Relaxed structures: Im-3m Na(111) on Pm-3m NdB6(111)

1 cell of Na(111) on 1 of NdB6(111), with [01-1] along [10-1]; the film is strained by −1.4% and −1.4% in the plane and +1.3% along its normal. The learned potential PET-MAD placed the film on the substrate, for up to three pairs of terminations. DFT then relaxed up to 6 Å on each side of the interface, with the rest of the substrate held and the rest of the film rigid, and the same atoms of each slab alone.

The interface (B30Na10Nd5), relaxed in r2SCAN+rVV10:
45
Lattice="5.8326 0 0 -2.9163 5.0511 0 0 0 35.84" pbc="T T F"
B 0.806 0.465 6.619
B 5.028 0.463 6.625
B 2.919 4.123 6.621
Nd -0.007 3.367 7.035
B 2.059 1.19 7.364
B 3.775 1.189 7.365
B 2.917 2.672 7.36
B 2.916 0.687 8.846
B 2.05 2.186 8.843
B 3.78 2.185 8.845
Nd -2.914 5.046 9.399
B -0.879 2.863 9.824
B 0.876 2.863 9.823
B -0.003 4.383 9.825
B 0 2.361 11.266
B -0.874 3.873 11.266
B 0.872 3.872 11.265
Nd 2.916 1.684 11.785
B 0.001 1.012 12.228
B -2.04 4.546 12.231
B 2.041 4.545 12.228
B 0.881 0.508 13.658
B 4.958 0.505 13.657
B 2.917 4.035 13.658
Nd 0.005 3.365 14.188
B 2.046 1.175 14.623
B 3.798 1.175 14.623
B 2.922 2.693 14.623
B 2.924 0.666 16.07
B 2.049 2.186 16.072
B 3.803 2.187 16.069
Nd -2.91 5.049 16.382
B -0.815 2.889 16.92
B 0.83 2.889 16.919
B 0.007 4.314 16.92
Na 2.921 1.687 18.547
Na 0.005 3.374 19.525
Na 0.004 0.012 20.777
Na 2.915 1.703 22.099
Na -0.001 3.39 23.264
Na -0.006 0.027 24.508
Na 2.91 1.711 25.772
Na -0.007 3.397 27.059
Na -0.009 0.031 28.061
Na 2.915 1.72 29.302

The strained slab of Im-3m Na(111) alone (Na10), relaxed in r2SCAN+rVV10:
10
Lattice="5.8326 0 0 -2.9163 5.0511 0 0 0 24" pbc="T T F"
Na 2.91 1.717 6.641
Na -0.013 3.402 7.977
Na -0.012 0.033 8.884
Na 2.907 1.716 10.203
Na -0.009 3.398 11.519
Na -0.004 0.032 12.565
Na 2.912 1.716 13.828
Na -0.005 3.402 15.116
Na -0.007 0.036 16.118
Na 2.916 1.725 17.359
